Relaxed surfaces of CdAsPK4 (R3m)

Miller indices refer to the conventional cell with roughly a = 5.7 Å, c = 27.4 Å. A slab's termination, or an adsorbate's site, needn't be the most stable one. Unless it was free, the lattice is the bulk crystal's, which may come from another functional.

A (0001) slab (2 As, 2 Cd, 8 K and 2 P atoms), relaxed in r2SCAN with the first 6 atoms held:
14
Lattice="5.7354 0 0 -2.8677 4.967 0 0 0 31.6082" pbc="T T F"
K 0 0 12.78
As 0 3.311 13.634
K 2.868 1.656 14.674
K 0 3.311 16.934
P 2.868 1.656 17.912
K 0 0 18.703
K 0 0 7.868
P 0 3.311 8.747
K 2.868 1.656 9.628
Cd 0 3.311 11.147
Cd 2.868 1.656 20.31
K 0 3.311 21.862
As 2.868 1.656 22.8
K 0 0 23.729

A (11-20) slab (4 As, 4 Cd, 16 K and 4 P atoms), relaxed in r2SCAN:
28
Lattice="9.7349 0 0 -3.3791 9.3416 0 0 0 24.1631" pbc="T T F"
K 0.63 3.467 7.693
K 5.681 5.89 7.769
K 1.09 7.609 7.82
Cd 0.007 0.003 7.9
K 5.468 1.745 7.905
As 2.367 0.799 8.002
P 4.103 8.572 8.171
Cd 8.038 4.671 10.386
As 0.649 5.466 10.448
P 5.774 3.908 10.455
K 2.771 2.741 10.712
K -1.381 8.299 10.749
K 7.84 1.086 10.802
K 3.7 6.672 10.795
K 5.389 2.001 13.368
K 0.309 3.628 13.414
K 6.151 5.757 13.361
K 1.081 7.412 13.451
As 2.338 0.796 13.715
P 4.085 8.579 13.708
Cd 9.727 0 13.777
P 5.793 3.901 15.992
As 0.678 5.47 16.161
K 2.779 2.939 16.343
Cd -1.682 4.674 16.263
K 3.778 6.416 16.258
K 7.37 1.22 16.394
K -1.06 8.138 16.47

A (10-11) slab (3 As, 3 Cd, 12 K and 3 P atoms), relaxed in r2SCAN with the first 7 atoms held:
21
Lattice="5.7354 0 0 -2.8677 9.3029 0 0 0 29.169" pbc="T T F"
K 0 2.197 12.668
K 2.868 6.579 13.558
As 2.868 3.332 14.145
Cd 2.868 0.889 14.587
P 0 7.836 15.013
K 0 4.65 15.589
K 2.868 8.909 16.501
K 2.868 1.601 7.749
K 0 5.759 8.783
As 0 2.471 9.209
Cd 2.868 9.297 9.59
P 2.868 6.976 10.181
K 2.868 3.806 10.743
K 0 8.127 11.622
K 2.868 3.035 17.578
K 0 7.407 18.365
As 0 4.217 19.072
Cd 0 1.786 19.572
P 2.868 8.693 19.869
K 2.868 5.504 20.456
K 2.868 0.218 21.306

A (1 0 -1 10) slab (5 As, 5 Cd, 20 K and 5 P atoms), relaxed in r2SCAN with the first 21 atoms held:
35
Lattice="5.7354 0 0 0 18.9189 0 0 0 29.6589" pbc="T T F"
K 0 4.332 12.211
P 2.868 6.254 12.157
K 0 8.086 12.265
Cd 0 11.759 12.465
K 0 0.341 12.587
K 0 15.445 12.642
As 2.868 17.307 12.696
K 2.868 8.679 14.614
P 0 10.601 14.56
K 2.868 12.433 14.669
Cd 2.868 16.106 14.868
K 2.868 0.873 15.045
K 2.868 4.687 14.99
As 0 2.735 15.099
K 0 13.026 17.018
P 2.868 14.948 16.963
K 0 16.78 17.072
Cd 0 1.534 17.272
K 0 5.22 17.449
K 0 9.034 17.394
As 2.868 7.082 17.503
K 0 6.945 7.566
As 2.868 8.65 7.894
K 0 10.604 7.854
Cd 2.868 7.326 10.01
K 2.868 10.988 10.337
As 0 12.966 10.296
K 2.868 14.823 10.263
P 0 0.31 19.328
K 2.868 2.251 19.306
K 2.868 17.413 19.35
Cd 2.868 5.886 19.685
K 0 2.611 21.713
P 2.868 4.531 21.67
K 0 6.191 22.04
